Computed properties of Zn3In3As2PTe3 (Cm)

This crystal was derived from ZnInAsTe (R3m; itself a constructed crystal) by replacing 33.3% of the As by P in an ordered pattern.

Method
Structure relaxed by HSE06 in our DFT code. Relaxed separately: r2SCAN (our DFT code) and r2SCAN+SOC (our DFT code).

Computing times, on virtual CPUs of a shared AMD EPYC server
Method | k-points | One run
HSE06 (our DFT code) | 3×3×3 | 1.9 min on 2 CPUs
r2SCAN (our DFT code) | 4×4×4 | 2 min on 1 CPU
r2SCAN+SOC (our DFT code) | 4×4×4 | 1.9 min on 4 CPUs
HISS (our DFT code) | 2×2×2 | 1.8 min on 1 CPU
One run is the wall time to compute the 12-atom cell from scratch, at fixed geometry with those k-points, plus any analysis of its bands, orbitals and charges, which differs between methods. Semilocal runs correct the energies, forces and stresses of HSE06 (our DFT code) and HISS (our DFT code) for a coarse k-mesh, and a single run's time leaves them out.

The formation energy's elemental references include orthorhombic P.

Structure
{"space_group": "Cm (No. 8)", "abc_angstrom": [7.453, 12.91, 7.477], "angles": [90, 109.4, 90], "sites": [["Zn", "4b", 0.1663, 0.1668, 0.9989], ["Zn", "2a", 0.6706, 0, 0.0116], ["P", "2a", 0.7829, 0, 0.3478], ["As", "4b", 0.2818, 0.167, 0.3459], ["In", "4b", 0.1565, 0.3371, 0.4605], ["In", "2a", 0.1472, 0, 0.4599], ["Te", "4b", 0.2879, 0.3347, 0.8656], ["Te", "2a", 0.2897, 0, 0.8655]]}

Properties
Property | HSE06 | r2SCAN | r2SCAN+SOC
Band gap (eV) | 1.04 | 0.72 | 0.53
Formation energy (eV/atom) | −0.472 | −0.467 | −0.464
Volume per atom (Å³) | 28.27 | 28.08 | 28.08
Harmonic-mean electron mass (m_e) | n/a | 0.061 | 0.056
Harmonic-mean hole mass (m_e) | n/a | 0.48 | 0.16

In HSE06 the gap is direct in this ordered cell. vdW-DF2 typically makes a semiconductor's gap 1.0 eV too narrow. VdW-DF2 in the program VASP disagrees on the band gap, giving 0.00 eV. The hybrid HISS in our DFT code disagrees on the band gap, giving 1.47 eV.

Stability
At 0 K, HSE06 finds no imaginary vibration at the zone centre.